Relaxed structures: Fm-3m Ag(111) on P-31c Ti6O(0001)

3 cells of Ag(111) on 1 of Ti6O(0001), with [1-21] along [11-20]; the film is strained by +1.9% and +1.9% in the plane and −1.3% along its normal. The learned potential PET-MAD placed the film on the substrate, for up to three pairs of terminations. DFT then relaxed up to 6 Å on each side of the interface, with the rest of the substrate held and the rest of the film rigid, and the same atoms of each slab alone.

The interface (Ag15O3Ti18), relaxed in r2SCAN+rVV10:
36
Lattice="5.0972 0 0 -2.5486 4.4143 0 0 0 38.4" pbc="T T F"
O 2.544 1.468 7.09
Ti 3.371 0.051 8.096
Ti 0.902 1.464 8.095
Ti 3.365 2.892 8.098
Ti -0.845 1.482 10.324
Ti 1.679 2.94 10.321
Ti -0.842 4.396 10.323
O -0.001 2.943 11.538
Ti 0.835 1.484 12.774
Ti -1.681 2.949 12.774
Ti 0.846 4.395 12.774
Ti 1.707 0.018 15.021
Ti 4.232 1.464 15.023
Ti 1.715 2.929 15.022
O 2.55 1.467 16.256
Ti 3.393 0.012 17.494
Ti 0.871 1.468 17.495
Ti 3.387 2.92 17.497
Ti -0.84 1.466 19.702
Ti 1.695 2.946 19.703
Ti -0.853 4.403 19.698
Ag 0.021 0.028 22.016
Ag 2.569 1.499 22.013
Ag 0.021 2.97 22.016
Ag 3.422 0.032 24.354
Ag 0.873 1.503 24.354
Ag -1.676 2.974 24.354
Ag 1.724 0.033 26.672
Ag -0.825 1.505 26.672
Ag 1.723 2.976 26.672
Ag 0.022 0.036 28.985
Ag 2.571 1.507 28.985
Ag 0.022 2.979 28.985
Ag 3.423 0.034 31.304
Ag 0.874 1.506 31.304
Ag -1.674 2.977 31.304

The strained slab of Fm-3m Ag(111) alone (Ag15), relaxed in r2SCAN+rVV10:
15
Lattice="5.0972 0 0 -2.5486 4.4143 0 0 0 22.4" pbc="T T F"
Ag 0.013 0.018 6.575
Ag 2.559 1.487 6.57
Ag 0.013 2.961 6.575
Ag 3.414 0.016 8.89
Ag 0.865 1.487 8.892
Ag -1.684 2.957 8.889
Ag 1.713 0.014 11.198
Ag -0.835 1.485 11.198
Ag 1.713 2.957 11.198
Ag 0.012 0.016 13.511
Ag 2.561 1.488 13.511
Ag 0.012 2.959 13.511
Ag 3.412 0.015 15.83
Ag 0.864 1.486 15.83
Ag -1.685 2.958 15.83
